Relaxed surfaces of Hf2TiO6 (P42/mnm)

Miller indices refer to the conventional cell with roughly a = 4.8 Å, c = 9.4 Å. A slab's termination, or an adsorbate's site, needn't be the most stable one. Unless it was free, the lattice is the bulk crystal's, which may come from another functional.

A (110) slab (12 Hf, 36 O and 6 Ti atoms), relaxed in r2SCAN+rVV10:
54
Lattice="6.7076 0 0 0 9.3896 0 0 0 24.4523" pbc="T T F"
O 0 0 7.587
O 0 3.221 7.604
O 0 6.168 7.604
Ti 0 4.695 8.644
O 2.125 1.47 8.749
O 4.583 1.47 8.749
O 2.077 4.695 8.682
O 4.631 4.695 8.682
O 2.125 7.919 8.749
O 4.583 7.919 8.749
Hf 0 1.572 8.75
Hf 0 7.817 8.75
Ti 3.354 0 9.044
Hf 3.354 3.124 8.964
Hf 3.354 6.266 8.964
O 0 3.188 10.181
O 0 6.202 10.181
O 0 0 10.29
O 3.354 0 10.87
O 3.354 3.194 10.922
O 3.354 6.195 10.922
Ti 0 0 12.226
O 1.324 1.5 12.226
O 5.384 1.5 12.226
Hf 3.354 1.592 12.226
Hf 0 3.11 12.226
O 1.441 4.695 12.226
Ti 3.354 4.695 12.226
O 5.267 4.695 12.226
Hf 0 6.28 12.226
Hf 3.354 7.798 12.226
O 1.324 7.889 12.226
O 5.384 7.889 12.226
O 3.354 3.194 13.53
O 3.354 6.195 13.53
O 3.354 0 13.582
O 0 0 14.162
O 0 3.188 14.272
O 0 6.202 14.272
Ti 3.354 0 15.408
Hf 3.354 3.124 15.489
Hf 3.354 6.266 15.489
O 2.125 1.47 15.704
O 4.583 1.47 15.704
Hf 0 1.572 15.702
Hf 0 7.817 15.702
O 2.125 7.919 15.704
O 4.583 7.919 15.704
Ti 0 4.695 15.808
O 2.077 4.695 15.77
O 4.631 4.695 15.77
O 0 3.221 16.849
O 0 6.168 16.849
O 0 0 16.866

A (110) slab with H2O added as an adsorbate (2 H, 12 Hf, 37 O and 6 Ti atoms), relaxed in r2SCAN+rVV10 with the first 35 atoms held:
57
Lattice="6.7076 0 0 0 9.3896 0 0 0 24.4523" pbc="T T F"
O 0 0 6.337
O 0 3.221 6.354
O 0 6.168 6.354
Ti 0 4.695 7.394
O 2.077 4.695 7.432
O 4.631 4.695 7.432
O 2.125 1.47 7.499
O 4.583 1.47 7.499
Hf 0 1.572 7.5
Hf 0 7.817 7.5
O 2.125 7.919 7.499
O 4.583 7.919 7.499
Hf 3.354 3.124 7.714
Hf 3.354 6.266 7.714
Ti 3.354 0 7.794
O 0 3.188 8.931
O 0 6.202 8.931
O 0 0 9.04
O 3.354 0 9.62
O 3.354 3.194 9.672
O 3.354 6.195 9.672
Ti 0 0 10.976
O 1.324 1.5 10.976
O 5.384 1.5 10.976
Hf 3.354 1.592 10.976
Hf 0 3.11 10.976
O 1.441 4.695 10.976
Ti 3.354 4.695 10.976
O 5.267 4.695 10.976
Hf 0 6.28 10.976
Hf 3.354 7.798 10.976
O 1.324 7.889 10.976
O 5.384 7.889 10.976
O 3.354 3.194 12.28
O 3.354 6.195 12.28
O 3.372 0.025 12.309
O 6.696 0.041 12.943
O 6.688 3.18 13.054
O 6.68 6.181 13.052
Ti 3.349 9.377 14.127
Hf 3.395 3.133 14.224
Hf 6.679 7.857 14.332
O 2.081 7.984 14.299
O 2.027 4.612 14.428
Ti 6.698 4.554 14.4
O 4.584 7.941 14.409
Hf 0.014 1.528 14.519
O 2.125 1.488 14.462
O 4.606 1.468 14.466
O 4.674 4.692 14.469
Hf 3.285 6.272 14.509
O 6.692 3.241 15.605
O 0.108 6.201 15.639
O 0.011 9.333 15.638
H 0.634 6.145 16.445
O 3.143 6.313 16.458
H 3.575 6.737 17.198

A (110) slab with H2O added as an adsorbate (2 H, 12 Hf, 37 O and 6 Ti atoms), relaxed in r2SCAN+rVV10 with the first 35 atoms held:
57
Lattice="6.7076 0 0 0 9.3896 0 0 0 24.4523" pbc="T T F"
O 0 0 6.337
O 0 3.221 6.354
O 0 6.168 6.354
Ti 0 4.695 7.394
O 2.077 4.695 7.432
O 4.631 4.695 7.432
O 2.125 1.47 7.499
O 4.583 1.47 7.499
Hf 0 1.572 7.5
Hf 0 7.817 7.5
O 2.125 7.919 7.499
O 4.583 7.919 7.499
Hf 3.354 3.124 7.714
Hf 3.354 6.266 7.714
Ti 3.354 0 7.794
O 0 3.188 8.931
O 0 6.202 8.931
O 0 0 9.04
O 3.354 0 9.62
O 3.354 3.194 9.672
O 3.354 6.195 9.672
Ti 0 0 10.976
O 1.324 1.5 10.976
O 5.384 1.5 10.976
Hf 3.354 1.592 10.976
Hf 0 3.11 10.976
O 1.441 4.695 10.976
Ti 3.354 4.695 10.976
O 5.267 4.695 10.976
Hf 0 6.28 10.976
Hf 3.354 7.798 10.976
O 1.324 7.889 10.976
O 5.384 7.889 10.976
O 3.354 3.194 12.28
O 3.354 6.195 12.28
O 3.332 9.383 12.344
O 0.08 9.383 12.922
O 0.029 3.201 13.028
O 0.065 6.201 13.032
Ti 3.428 0.005 14.249
O 4.643 1.52 14.241
Hf 3.381 3.122 14.232
Hf 3.327 6.265 14.226
O 4.628 7.843 14.279
Hf 0.046 1.596 14.404
Hf 0.025 7.802 14.414
O 2.149 1.479 14.504
O 2.068 4.674 14.534
O 4.634 4.719 14.522
Ti 0.009 4.698 14.573
O 2.146 7.935 14.567
O 6.494 0.009 15.627
O 6.679 3.21 15.6
O 0.002 6.182 15.608
H 5.059 0.075 16.219
O 4.03 0.138 16.314
H 3.74 8.855 16.938
